Relaxed point defects in Y2InCo2 (Immm)

Each is one defect in a periodic cell, named by the atoms that it adds and removes. Nearby atoms may have rearranged, and its site needn't be the most stable one. Unless it was free, the lattice is the bulk crystal's, which may come from another functional.

One Y vacancy (Co24In12Y23, net moment 25.3 μB), relaxed in r2SCAN:
59
Lattice="0 -5.7096 8.4372 0 0 16.8744 -12.8324 0 0" pbc="T T T"
In -10.683 0 0.034
In -2.15 0 0.034
Y -8.471 0 2.511
Y -4.361 0 2.511
In 0 -2.829 4.211
Co -10.671 -1.13 4.248
Co -2.161 -1.13 4.248
Co -6.416 -1.103 4.252
Y 0 0 5.906
Y -8.58 0 5.955
Y -4.253 0 5.955
Y -6.416 -2.858 6.723
Y -10.695 -2.833 6.693
Y -2.137 -2.833 6.693
Co 0 -4.068 8.362
Co -8.576 -1.751 8.446
Co -4.256 -1.751 8.446
Co 0 -1.822 8.418
In -10.724 0 8.434
In -6.416 0 8.432
In -2.108 0 8.434
Co -8.572 -3.953 8.464
Co -4.26 -3.953 8.464
Y -10.734 -2.879 10.152
Y -2.099 -2.879 10.152
Y -6.416 -2.838 10.166
Y -8.579 0 10.916
Y -4.253 0 10.916
Y 0 0 10.919
In 0 -2.88 12.648
In -8.551 -2.849 12.646
In -4.281 -2.849 12.646
Co -10.704 -1.106 12.631
Co -2.129 -1.106 12.631
Co -10.671 -4.58 12.685
Co -6.416 -4.607 12.69
Co -2.161 -4.58 12.685
Co -6.416 -1.1 12.652
Y -8.573 0 14.371
Y -4.26 0 14.371
Y 0 0 14.376
Y -10.695 -2.877 15.13
Y -2.137 -2.877 15.13
Y -6.416 -2.852 15.16
Co 0 -1.641 16.799
Co -8.576 -3.959 16.883
Co -4.256 -3.959 16.883
Co 0 -3.888 16.855
Co -8.572 -1.756 16.901
Co -4.26 -1.756 16.901
In -6.416 0 16.859
Y -6.416 -2.872 18.603
Y -10.734 -2.831 18.589
Y -2.099 -2.831 18.589
Co -10.704 -4.604 21.068
Co -6.416 -4.61 21.089
Co -2.129 -4.604 21.068
In -8.551 -2.861 21.083
In -4.281 -2.861 21.083

One Co vacancy (Co23In12Y24, net moment 22.6 μB), relaxed in r2SCAN:
59
Lattice="0 -5.7096 8.4372 0 0 16.8744 -12.8324 0 0" pbc="T T T"
Y 0 -0.054 2.494
Y -8.565 -0.03 2.483
Y -4.267 -0.03 2.483
Co -10.686 -1.137 4.23
Co -6.416 -1.127 4.205
Co -2.146 -1.137 4.23
Y -8.548 -0.024 5.934
Y -4.284 -0.024 5.934
Y 0 -0.041 5.943
Y -10.644 -2.871 6.683
Y -6.416 -2.895 6.707
Y -2.189 -2.871 6.683
Co -8.588 -3.996 8.437
Co -4.245 -3.996 8.437
Co -8.575 -1.791 8.437
Co -4.258 -1.791 8.437
Co 0 -1.707 8.437
In -10.679 -0.029 8.437
In -6.416 -0.039 8.437
In -2.154 -0.029 8.437
Y -10.644 -2.871 10.192
Y -6.416 -2.895 10.168
Y -2.189 -2.871 10.192
Y -8.548 -0.024 10.94
Y -4.284 -0.024 10.94
Y 0 -0.041 10.932
Co -10.722 -4.642 12.625
Co -6.416 -4.632 12.65
Co -2.11 -4.642 12.625
In 0 -2.885 12.621
Co -10.686 -1.137 12.644
Co -2.146 -1.137 12.644
In -8.554 -2.887 12.665
In -4.278 -2.887 12.665
Co -6.416 -1.127 12.669
Y 0 -0.054 14.38
Y -8.565 -0.03 14.392
Y -4.267 -0.03 14.392
Y -6.416 -2.885 15.141
Y -10.712 -2.889 15.15
Y -2.121 -2.889 15.15
Co -8.558 -3.993 16.874
Co -4.274 -3.993 16.874
Co 0 -4.01 16.874
Co -8.537 -1.798 16.874
Co -4.295 -1.798 16.874
Co 0 -1.805 16.874
In -10.696 -0.044 16.874
In -6.416 -0.019 16.874
In -2.137 -0.044 16.874
Y -10.712 -2.889 18.599
Y -6.416 -2.885 18.608
Y -2.121 -2.889 18.599
Co -10.722 -4.642 21.124
Co -6.416 -4.632 21.099
Co -2.11 -4.642 21.124
In -8.554 -2.887 21.083
In -4.278 -2.887 21.083
In 0 -2.885 21.127

One In vacancy (Co24In11Y24, net moment 22.7 μB), relaxed in r2SCAN:
59
Lattice="0 -5.7096 8.4372 0 0 16.8744 -12.8324 0 0" pbc="T T T"
In -10.701 0 0
In -6.416 0 0
In -2.131 0 0
Y -8.567 -0.004 2.492
Y -4.266 -0.004 2.492
Y 0 -0.011 2.49
In -8.566 -2.855 4.219
In -4.266 -2.855 4.219
In 0 -2.855 4.219
Co -10.713 -1.122 4.219
Co -6.416 -1.104 4.219
Co -2.12 -1.122 4.219
Y -8.567 -0.004 5.946
Y -4.266 -0.004 5.946
Y 0 -0.011 5.947
Y -10.706 -2.855 6.728
Y -6.416 -2.855 6.715
Y -2.127 -2.855 6.728
In -10.701 0 8.437
In -6.416 0 8.437
In -2.131 0 8.437
Co -8.566 -3.956 8.454
Co -4.267 -3.956 8.454
Co 0 -3.958 8.455
Co -8.566 -1.754 8.454
Co -4.267 -1.754 8.454
Co 0 -1.752 8.455
Y -10.723 -2.855 10.192
Y -6.416 -2.855 10.174
Y -2.109 -2.855 10.192
Co -10.671 -4.643 12.656
Co -6.416 -4.607 12.656
Co -2.161 -4.643 12.656
In -8.559 -2.855 12.656
In -4.274 -2.855 12.656
Co -10.671 -1.066 12.656
Co -6.416 -1.103 12.656
Co -2.161 -1.066 12.656
Y -10.723 -2.855 15.119
Y -6.416 -2.855 15.137
Y -2.109 -2.855 15.119
Co -8.566 -3.956 16.857
Co -4.267 -3.956 16.857
Co 0 -3.958 16.856
Co -8.566 -1.754 16.857
Co -4.267 -1.754 16.857
Co 0 -1.752 16.856
Y -10.706 -2.855 18.583
Y -6.416 -2.855 18.596
Y -2.127 -2.855 18.583
Y -8.567 -5.706 19.366
Y -4.266 -5.706 19.366
Y 0 -5.699 19.364
Co -10.713 -4.587 21.093
Co -6.416 -4.606 21.093
Co -2.12 -4.587 21.093
Y -8.567 -5.706 22.82
Y -4.266 -5.706 22.82
Y 0 -5.699 22.822
